Relaxed point defects in BaAlBO4 (P21/c)

Each is one defect in a periodic cell, named by the atoms that it adds and removes. Nearby atoms may have rearranged, and its site needn't be the most stable one. Unless it was free, the lattice is the bulk crystal's, which may come from another functional.

Al in place of one Ba atom (Al17B16Ba15O64, charge +1), relaxed in r2SCAN:
112
Lattice="8.9096 -5.5057 -0.2702 8.9096 5.5057 -0.2702 -0.672 0 16.7534" pbc="T T T"
O 10.747 -1.414 -0.306
O 2.028 -0.527 0.194
O 12.198 0.504 0.197
O 9.324 0.655 0.237
O 9.356 -4.11 0.252
B 9.367 -0.798 0.295
B 11.815 -0.714 0.476
B 0.681 -0.203 0.709
Al 10.588 -2.861 0.908
B 2.898 0.037 1.151
O 2.921 1.394 1.299
O 12.123 -1.531 1.544
Ba 15.519 -0.719 1.502
O 9.393 -1.511 1.597
Ba 10.929 2.293 1.747
O 9.44 4.796 1.744
Ba 6.369 -0.802 1.766
O 3.558 -0.845 1.949
Al 12.44 -0.831 3.213
O 13.737 0.364 3.201
Al 9.476 -0.773 3.314
O 10.982 0.063 3.548
O 8.215 0.431 3.534
Al 9.545 4.899 3.502
Al 3.614 -0.674 3.735
O 8.189 -5.086 3.859
O 6.519 -2.778 3.933
O 5.003 0.361 3.855
O 6.562 2.778 3.925
O 9.38 3.184 3.892
Al 13.913 1.921 4.017
O 3.74 -2.399 4.087
O 12.724 -2.279 4.11
O 9.306 -2.24 4.208
Al 8.119 2.042 4.285
Al 8.069 -3.436 4.444
O 2.15 -0.058 4.446
Al 5.061 2.019 4.436
Ba 15.594 -0.597 5.745
O 13.842 1.448 5.746
Ba 6.765 -0.554 5.966
O 8.274 1.812 6.038
Ba 11.117 -3.4 6.06
Ba 11.144 2.344 6.092
O 8.182 -3.735 6.172
O 5.054 1.548 6.165
B 5.436 -3.28 7.069
B 5.572 2.249 7.234
O 5.02 -2.035 7.3
O 14.062 -2.047 7.335
B 8.041 2.169 7.427
B 7.886 -3.357 7.513
O 6.489 -3.865 7.838
O 8.018 -1.867 7.828
O 8.173 3.661 7.762
O 6.705 1.646 7.875
O 10.479 -1.778 8.286
O 9.137 1.797 8.339
O 10.586 3.824 8.347
O 8.904 -3.734 8.508
B 9.117 -2.24 8.736
O 12.118 1.999 8.703
B 9.23 3.267 8.701
B 11.601 -2.362 8.949
O 3.086 1.906 8.929
B 11.695 3.22 9.012
Ba 6.058 -2.233 9.949
O 12.161 -1.604 9.982
Ba 6.11 3.306 10.042
O 8.911 -1.791 10.091
Ba 10.48 0.484 10.117
O 8.949 3.596 10.097
O 3.323 -1.536 10.331
Ba 1.513 0.486 10.418
Al 12.157 -2.069 11.705
Al 9.09 -2.137 11.801
Al 9.129 3.371 11.839
O 13.486 2.281 11.912
Al 3.29 -2.052 12.035
O 7.806 -3.269 12.122
O 4.57 2.312 12.109
O 10.658 -2.868 12.166
O 10.697 2.678 12.215
O 7.883 2.236 12.272
O 12.286 -0.466 12.415
O 15.113 -0.098 12.368
O 9.019 -0.53 12.515
O 6.205 -0.088 12.458
Al 13.578 0.682 12.63
O 8.987 4.986 12.574
O 3.463 -0.473 12.795
Al 4.726 0.744 12.843
Al 7.744 -4.821 12.914
Al 7.747 0.604 12.883
Ba 6.13 -2.157 14.339
Ba 10.73 0.56 14.391
O 13.462 1.187 14.361
Ba 6.511 3.323 14.486
O 7.959 -4.283 14.607
Ba 1.908 0.653 14.64
O 7.909 0.874 14.641
O 4.722 1.293 14.561
B 14.112 0.534 15.413
O 13.874 -0.729 15.749
B 5.099 0.587 15.702
B 7.627 -4.608 15.962
B 7.557 0.475 15.972
O 4.457 -0.506 16.103
O 7.561 -1.052 16.21
O 6.242 -4.207 16.316
O 7.855 4.959 16.28
O 6.263 1.066 16.385

B in place of one O atom (Al16B17Ba16O63, charge +1), loosely relaxed in r2SCAN:
112
Lattice="8.9096 -5.5057 -0.2702 8.9096 5.5057 -0.2702 -0.672 0 16.7534" pbc="T T T"
O 10.844 -1.08 -0.14
O 9.432 1.008 -0.026
O 10.99 3.918 -0.008
O 6.306 -3.868 0.119
B 7.722 -3.927 0.204
O 12.492 0.619 0.202
B 9.727 4.467 0.235
B 9.535 -0.481 0.315
O 2.986 0.589 0.513
B 11.955 -0.545 0.568
B 3.057 -0.684 0.881
O 9.212 4.576 1.476
Ba 6.56 -1.195 1.569
Ba 15.168 -0.702 1.65
O 12.351 -1.221 1.717
O 9.369 -0.748 1.712
Ba 10.544 -3.295 1.764
O 3.772 -1.271 1.887
Ba 10.976 2.009 1.956
Al 9.417 4.804 3.281
Al 12.365 -0.809 3.469
Al 9.369 -0.626 3.462
Al 3.616 -0.767 3.609
O 13.65 0.378 3.568
O 8.158 -5.088 3.722
O 2.063 0.005 3.835
O 8.076 0.463 3.825
O 4.901 0.355 3.863
O 9.251 3.174 3.853
O 9.226 -2.286 3.989
O 10.914 0.025 3.981
O 6.401 2.85 4.038
O 6.427 -2.782 4.068
O 12.501 -2.427 4.083
O 12.537 3.131 4.066
Al 13.834 1.981 4.27
Al 8.008 -3.458 4.395
Al 7.967 2.116 4.376
Al 4.94 1.98 4.492
Ba 15.603 -0.511 5.793
Ba 6.659 -0.495 6.026
O 13.839 1.528 5.991
O 8.226 -3.729 6.123
O 8.163 1.942 6.113
Ba 11.045 -3.406 6.195
O 4.935 1.562 6.239
Ba 11.008 1.992 6.186
B 5.506 -3.213 7.271
O 14.015 -1.949 7.29
B 5.489 2.314 7.264
B 7.992 -3.301 7.482
B 7.952 2.253 7.499
O 5.124 -1.971 7.561
O 8.157 -1.807 7.739
O 8.117 3.734 7.841
O 6.639 -3.798 7.925
O 6.613 1.727 7.934
O 10.601 -1.652 8.271
O 10.589 3.824 8.265
O 9.094 -3.659 8.4
O 9.068 1.842 8.373
B 9.236 -2.163 8.673
O 12.044 1.95 8.66
B 9.233 3.323 8.699
B 11.682 3.197 8.948
B 11.691 -2.239 8.99
O 3.175 2.023 8.991
Ba 6.139 -2.052 10.033
O 8.989 -1.758 10.033
O 12.208 -1.483 10.045
Ba 6.115 3.452 10.041
O 9.03 3.677 10.079
Ba 10.454 0.546 10.175
O 3.316 -1.587 10.281
Ba 1.597 0.512 10.412
Al 9.142 -2.116 11.747
Al 12.182 -1.987 11.764
Al 9.144 3.402 11.798
O 7.84 -3.247 12.011
Al 3.293 -2.021 12.01
O 13.499 2.346 11.972
O 10.694 -2.843 12.144
O 7.879 2.256 12.121
O 4.615 2.408 12.168
O 10.702 2.721 12.235
O 15.081 -0.048 12.301
O 6.173 -0.054 12.36
O 8.988 -0.52 12.464
O 12.283 -0.412 12.545
O 8.979 5.015 12.479
O 3.419 -0.392 12.663
Al 13.576 0.751 12.708
Al 7.736 -4.809 12.754
Al 7.726 0.643 12.773
Al 4.706 0.783 12.81
Ba 6.3 -2.074 14.303
O 13.542 1.273 14.44
Ba 6.359 3.319 14.378
O 7.938 -4.3 14.465
Ba 10.645 0.762 14.546
O 7.812 0.966 14.497
O 4.661 1.251 14.548
Ba 1.924 0.49 14.655
B 5.168 0.538 15.646
B 14.006 0.7 15.609
B 7.76 -4.839 15.712
O 14.158 -0.612 15.813
O 8.424 4.917 15.838
O 4.707 -0.679 15.94
B 7.607 0.619 15.884
O 7.738 -0.859 16.196
O 6.268 1.129 16.323

B in place of one O atom (Al16B17Ba16O63, charge -1), relaxed in r2SCAN:
112
Lattice="8.9096 -5.5057 -0.2702 8.9096 5.5057 -0.2702 -0.672 0 16.7534" pbc="T T T"
O 10.634 4.395 -0.269
O 10.898 -1.128 -0.085
O 9.263 -4.549 0.051
O 9.405 0.891 0.069
B 9.539 -0.61 0.331
O 12.395 0.704 0.306
B 9.392 4.955 0.323
O 3.392 0.591 0.434
B 11.986 -0.521 0.614
B 2.922 -0.687 0.673
Ba 15.268 -0.415 1.401
Ba 6.467 -0.565 1.636
O 12.524 -1.246 1.677
O 9.289 -1.026 1.682
O 9.238 4.601 1.704
Ba 10.894 -3.412 1.798
B 3.816 -1.391 1.795
Ba 10.834 2.302 1.766
Al 12.472 -0.668 3.381
Al 9.43 -0.62 3.39
Al 9.431 4.916 3.429
O 13.738 0.526 3.516
O 8.136 -4.946 3.732
Al 3.547 -0.714 3.741
O 8.165 0.547 3.713
O 10.968 0.138 3.761
O 4.821 0.518 3.834
O 9.314 -2.206 4.131
O 12.588 -2.235 4.149
O 6.473 2.892 4.066
O 9.299 3.3 4.1
O 6.481 -2.613 4.168
O 2.036 0.145 4.218
Al 13.862 2.12 4.262
Al 8.03 2.153 4.411
Al 8.039 -3.349 4.454
Al 4.972 2.108 4.518
O 3.651 -2.228 4.66
Ba 15.594 -0.498 5.73
Ba 6.624 -0.496 6.015
O 13.878 1.524 5.979
Ba 11.039 -3.463 6.118
O 8.177 1.789 6.136
Ba 11.033 2.029 6.147
O 8.225 -3.744 6.164
O 4.954 1.614 6.244
B 5.512 -3.239 7.283
O 14.055 -1.926 7.333
B 5.504 2.336 7.291
B 7.973 -3.336 7.516
B 7.96 2.193 7.498
O 5.146 -1.996 7.596
O 8.12 -1.839 7.776
O 8.136 3.684 7.764
O 6.627 -3.844 7.959
O 6.608 1.71 7.958
O 10.569 -1.706 8.255
O 10.58 3.796 8.26
O 9.065 -3.697 8.438
O 9.055 1.813 8.412
B 9.218 -2.208 8.685
O 12.043 1.938 8.677
B 9.222 3.3 8.677
B 11.678 -2.318 8.921
O 3.138 1.941 8.906
B 11.685 3.192 8.939
Ba 6.151 -2.069 10.044
O 12.23 -1.574 9.961
O 8.984 3.7 10.045
O 8.984 -1.806 10.054
Ba 6.151 3.462 10.062
O 3.336 -1.55 10.231
Ba 10.483 0.482 10.175
Ba 1.589 0.485 10.436
Al 12.206 -2.054 11.684
Al 9.153 -2.188 11.762
O 13.531 2.321 11.793
Al 9.157 3.322 11.754
Al 3.308 -2.042 11.954
O 7.908 -3.363 12.073
O 10.723 -2.881 12.123
O 15.057 -0.119 12.109
O 7.906 2.152 12.056
O 4.616 2.32 12.084
O 10.73 2.64 12.109
O 12.262 -0.436 12.359
O 6.18 -0.104 12.434
O 8.993 -0.607 12.491
Al 13.564 0.718 12.504
O 8.978 4.905 12.476
O 3.379 -0.428 12.647
Al 7.712 -4.948 12.783
Al 7.753 0.578 12.8
Al 4.682 0.725 12.814
O 13.471 1.242 14.21
Ba 6.387 -2.271 14.357
Ba 6.391 3.272 14.384
O 7.819 -4.638 14.504
Ba 10.771 0.568 14.545
O 7.954 0.956 14.507
O 4.624 1.271 14.519
Ba 1.821 0.61 14.743
B 14.001 0.499 15.263
O 13.624 -0.747 15.53
B 5.212 0.486 15.52
O 4.872 -0.769 15.738
B 7.515 -4.931 15.887
B 7.669 0.547 15.863
O 15.071 1.142 15.958
O 7.795 -0.944 16.129
O 6.306 1.088 16.224
O 7.548 4.615 16.255

B in place of one O atom (Al16B17Ba16O63, charge -3), relaxed in r2SCAN:
112
Lattice="8.9096 -5.5057 -0.2702 8.9096 5.5057 -0.2702 -0.672 0 16.7534" pbc="T T T"
O 9.47 0.82 -0.143
O 10.93 -1.203 -0.025
O 9.385 -4.566 0.073
O 12.444 0.64 0.209
O 1.879 -1.163 0.308
B 9.545 -0.655 0.281
B 9.502 4.934 0.398
B 11.997 -0.519 0.653
O 3.548 0.495 0.664
B 3.175 -0.803 1.054
Ba 15.192 -0.132 1.479
O 9.225 -0.92 1.637
Ba 6.189 -0.28 1.697
O 9.11 4.631 1.747
O 12.501 -1.132 1.805
Ba 10.447 2.218 1.775
Ba 10.996 -3.389 1.852
B 3.878 -1.801 2.125
Al 9.336 -0.615 3.368
Al 12.424 -0.423 3.477
Al 9.36 4.893 3.475
Al 4.786 -2.834 3.622
O 13.63 0.841 3.553
O 4.484 0.944 3.627
Al 3.52 -0.577 3.741
O 8.052 0.527 3.74
O 8.062 -4.968 3.786
O 6.545 -2.504 3.797
O 10.833 0.215 3.782
O 9.349 -2.248 4.039
O 9.287 3.265 4.132
O 1.938 0.169 4.247
O 6.507 2.955 4.171
Al 7.973 -3.302 4.345
O 12.696 -1.893 4.379
Al 8.018 2.119 4.504
Al 4.941 2.309 4.561
O 4.103 -1.756 4.987
Ba 15.363 -0.365 5.725
Ba 10.997 -3.417 6.042
Ba 6.409 -0.681 6.006
Ba 11.282 2.235 6.049
O 7.987 -3.546 6.085
O 4.936 1.593 6.214
O 8.187 1.687 6.191
O 13.599 1.246 6.531
B 5.486 2.285 7.287
O 14.023 -1.989 7.355
B 5.395 -3.392 7.525
B 7.91 -3.288 7.489
B 7.941 2.145 7.507
O 8.084 3.665 7.733
O 5.106 -2.095 7.803
O 8.097 -1.802 7.836
O 6.573 1.656 7.967
O 6.682 -3.867 8.076
O 9.135 -3.698 8.228
O 10.594 -1.686 8.196
O 10.538 3.826 8.266
O 9 1.836 8.491
B 9.258 -2.244 8.613
B 9.17 3.319 8.662
O 11.926 1.948 8.796
B 11.686 -2.328 8.868
O 3.099 1.916 8.867
B 11.626 3.221 8.977
O 12.242 -1.602 9.92
O 9.087 -1.985 10.025
Ba 6.175 3.493 9.984
O 8.937 3.785 10.031
Ba 6.22 -2 10.076
Ba 10.448 0.423 10.115
O 3.315 -1.493 10.232
Ba 1.54 0.514 10.388
Al 12.244 -2.086 11.641
Al 9.21 -2.283 11.739
Al 9.161 3.272 11.702
O 13.545 2.306 11.811
Al 3.312 -2.062 11.923
O 7.926 2.07 11.936
O 7.964 -3.456 12.023
O 4.656 2.288 12.014
O 10.738 2.592 12.033
O 10.785 -2.918 12.13
O 15.107 -0.13 12.179
O 12.309 -0.472 12.327
O 8.969 -0.69 12.392
O 6.156 -0.145 12.377
Al 13.594 0.693 12.508
O 8.98 4.777 12.56
O 3.379 -0.467 12.663
Al 7.749 0.511 12.688
Al 7.792 -4.995 12.819
Al 4.667 0.707 12.773
O 13.507 1.173 14.228
Ba 6.402 -2.32 14.348
O 7.971 0.869 14.374
Ba 6.49 3.221 14.373
O 7.984 -4.576 14.505
O 4.636 1.287 14.47
Ba 10.796 0.426 14.551
Ba 1.962 0.318 14.98
B 14.103 0.42 15.244
B 5.229 0.446 15.422
O 13.752 -0.829 15.522
O 4.806 -0.79 15.612
B 7.712 0.44 15.728
B 7.681 -4.962 15.866
O 15.19 1.066 15.907
O 7.858 -1.037 16.023
O 6.354 0.991 16.097
O 7.777 4.584 16.152

B in place of one O atom (Al16B17Ba16O63, charge +2, atomic moments summing to 0.6 μB), loosely relaxed in r2SCAN:
112
Lattice="8.9096 -5.5057 -0.2702 8.9096 5.5057 -0.2702 -0.672 0 16.7534" pbc="T T T"
O 10.845 -1.093 -0.143
O 9.406 0.957 0.003
O 10.982 3.924 -0.03
O 12.551 0.582 0.095
B 7.675 -3.953 0.155
O 6.344 -3.879 0.154
B 9.742 4.506 0.217
B 9.525 -0.533 0.331
B 11.979 -0.55 0.517
O 2.969 0.596 0.511
B 3.05 -0.682 0.866
O 9.22 4.671 1.446
O 12.375 -1.182 1.694
Ba 6.498 -0.858 1.699
O 9.361 -0.841 1.72
Ba 15.191 -0.816 1.702
Ba 10.685 -3.279 1.858
O 3.751 -1.271 1.878
Ba 11.02 1.991 1.928
Al 9.422 4.836 3.26
Al 12.393 -0.783 3.457
Al 9.392 -0.634 3.465
O 13.687 0.389 3.546
Al 3.608 -0.775 3.608
O 8.161 -5.039 3.656
O 4.9 0.367 3.782
O 8.092 0.466 3.792
O 9.239 3.191 3.775
O 2.07 0.016 3.852
O 12.513 -2.428 4.021
O 9.267 -2.284 4.022
O 10.936 0.039 3.957
O 6.412 2.823 4.015
O 6.454 -2.738 4.056
O 12.55 3.126 4.051
Al 13.868 1.997 4.25
Al 8.023 -3.437 4.402
Al 7.992 2.121 4.356
Al 4.944 1.972 4.471
Ba 15.619 -0.516 5.8
Ba 6.687 -0.489 6.047
O 13.865 1.529 5.966
O 8.238 -3.745 6.119
O 8.196 1.969 6.089
Ba 11.065 -3.374 6.224
O 4.926 1.539 6.202
Ba 11.047 2.012 6.207
O 13.998 -1.966 7.241
B 5.486 2.302 7.221
B 5.523 -3.214 7.255
B 8.004 -3.311 7.479
O 5.134 -1.974 7.541
B 7.96 2.26 7.481
O 8.17 -1.817 7.731
O 8.11 3.732 7.848
O 6.648 -3.802 7.918
O 6.613 1.721 7.886
O 10.605 -1.654 8.295
O 10.579 3.816 8.292
O 9.103 -3.667 8.398
O 9.059 1.835 8.366
B 9.237 -2.172 8.68
O 12.055 1.952 8.672
B 9.22 3.314 8.714
B 11.692 -2.233 9.022
O 3.195 2.033 9.028
B 11.676 3.192 8.97
Ba 6.118 -2.08 10.032
O 8.973 -1.771 10.036
Ba 6.078 3.402 10.021
O 12.202 -1.469 10.074
O 9.004 3.655 10.097
Ba 10.438 0.547 10.175
O 3.307 -1.594 10.304
Ba 1.589 0.507 10.411
Al 9.131 -2.119 11.751
Al 12.167 -1.986 11.787
Al 9.127 3.406 11.818
O 7.816 -3.235 12.024
Al 3.276 -2.032 12.028
O 13.48 2.337 12.018
O 10.68 -2.851 12.161
O 7.866 2.264 12.18
O 4.603 2.409 12.186
O 6.167 -0.054 12.335
O 15.06 -0.053 12.329
O 10.683 2.725 12.255
O 8.986 -0.517 12.459
O 8.961 5.026 12.502
O 12.265 -0.425 12.593
Al 7.708 -4.803 12.743
O 3.423 -0.405 12.684
Al 13.555 0.737 12.737
Al 7.717 0.63 12.776
Al 4.703 0.779 12.797
Ba 6.228 -2.034 14.281
Ba 6.364 3.296 14.351
O 7.869 -4.262 14.47
Ba 10.602 0.77 14.498
O 7.776 0.896 14.517
O 4.682 1.229 14.546
O 13.511 1.258 14.484
Ba 1.942 0.528 14.62
B 13.946 0.654 15.629
B 7.814 -4.817 15.689
B 5.147 0.531 15.665
O 14.231 -0.622 15.838
O 8.436 4.951 15.817
B 7.587 0.571 15.907
O 4.656 -0.664 15.994
O 7.711 -0.919 16.232
O 6.254 1.106 16.356

B in place of one O atom (Al16B17Ba16O63, charge -2, atomic moments summing to 0.5 μB), relaxed in r2SCAN:
112
Lattice="8.9096 -5.5057 -0.2702 8.9096 5.5057 -0.2702 -0.672 0 16.7534" pbc="T T T"
O 10.921 -1.17 -0.05
O 9.436 0.851 -0.086
O 9.403 -4.575 0.077
O 12.387 0.705 0.24
O 1.92 -1.151 0.306
B 9.538 -0.64 0.279
B 9.521 4.938 0.397
B 11.986 -0.493 0.631
O 3.586 0.519 0.644
B 3.19 -0.76 0.984
Ba 15.239 -0.279 1.454
O 9.229 -0.952 1.631
Ba 6.278 -0.343 1.648
O 12.517 -1.141 1.75
Ba 10.977 -3.362 1.835
Ba 10.527 2.211 1.766
O 9.161 4.611 1.751
B 3.904 -1.766 2.078
Al 9.352 -0.618 3.357
Al 12.438 -0.457 3.43
O 13.615 0.839 3.467
Al 9.359 4.901 3.481
Al 4.827 -2.87 3.641
O 4.563 0.838 3.628
O 10.859 0.202 3.748
O 8.078 0.545 3.686
O 8.059 -4.964 3.776
O 6.555 -2.48 3.771
Al 3.5 -0.58 3.797
O 9.356 -2.244 4.037
O 6.516 2.943 4.124
O 9.309 3.268 4.123
O 1.944 0.176 4.242
Al 7.979 -3.296 4.337
O 12.702 -1.95 4.295
Al 8.032 2.122 4.481
Al 4.964 2.262 4.524
O 4.06 -1.835 4.94
Ba 15.401 -0.379 5.753
Ba 6.426 -0.664 6.029
O 7.977 -3.521 6.074
Ba 11.005 -3.366 6.07
Ba 11.251 2.164 6.121
O 4.931 1.588 6.19
O 8.183 1.68 6.166
O 13.615 1.255 6.47
O 14.012 -1.993 7.328
B 5.482 2.283 7.266
B 5.394 -3.386 7.492
B 7.905 -3.274 7.485
B 7.942 2.139 7.49
O 8.088 3.652 7.721
O 5.092 -2.092 7.77
O 8.088 -1.791 7.841
O 6.57 1.653 7.942
O 6.674 -3.862 8.055
O 9.124 -3.686 8.225
O 10.581 -1.671 8.222
O 10.54 3.813 8.276
O 9.006 1.819 8.463
B 9.242 -2.234 8.629
B 9.169 3.304 8.659
O 11.94 1.941 8.808
B 11.671 -2.314 8.9
O 3.092 1.936 8.886
B 11.627 3.213 8.994
O 9.066 -1.983 10.04
O 12.224 -1.59 9.954
Ba 6.147 3.457 9.989
O 8.925 3.755 10.027
Ba 6.193 -2.028 10.077
Ba 10.431 0.424 10.137
O 3.305 -1.502 10.254
Ba 1.523 0.511 10.391
Al 12.228 -2.085 11.672
Al 9.147 3.284 11.711
Al 9.195 -2.268 11.758
O 13.524 2.303 11.836
Al 3.294 -2.065 11.948
O 7.906 2.091 11.965
O 4.642 2.29 12.038
O 7.934 -3.425 12.052
O 10.717 2.591 12.057
O 10.766 -2.917 12.156
O 15.101 -0.132 12.19
O 8.968 -0.669 12.416
O 12.303 -0.475 12.369
O 6.157 -0.148 12.399
Al 13.59 0.69 12.529
O 8.987 4.813 12.536
O 3.376 -0.47 12.685
Al 7.741 0.527 12.715
Al 7.781 -4.981 12.817
Al 4.667 0.703 12.782
Ba 6.4 -2.322 14.345
O 13.519 1.167 14.253
O 7.96 0.904 14.406
Ba 6.458 3.233 14.377
O 7.984 -4.586 14.514
Ba 10.778 0.471 14.534
O 4.628 1.272 14.485
Ba 1.938 0.378 14.912
B 14.106 0.423 15.277
B 5.218 0.451 15.448
O 13.737 -0.817 15.581
O 4.82 -0.791 15.654
B 7.694 0.475 15.754
B 7.687 -4.968 15.872
O 15.205 1.057 15.934
O 7.843 -1.005 16.031
O 6.334 1.016 16.132
O 7.798 4.572 16.163
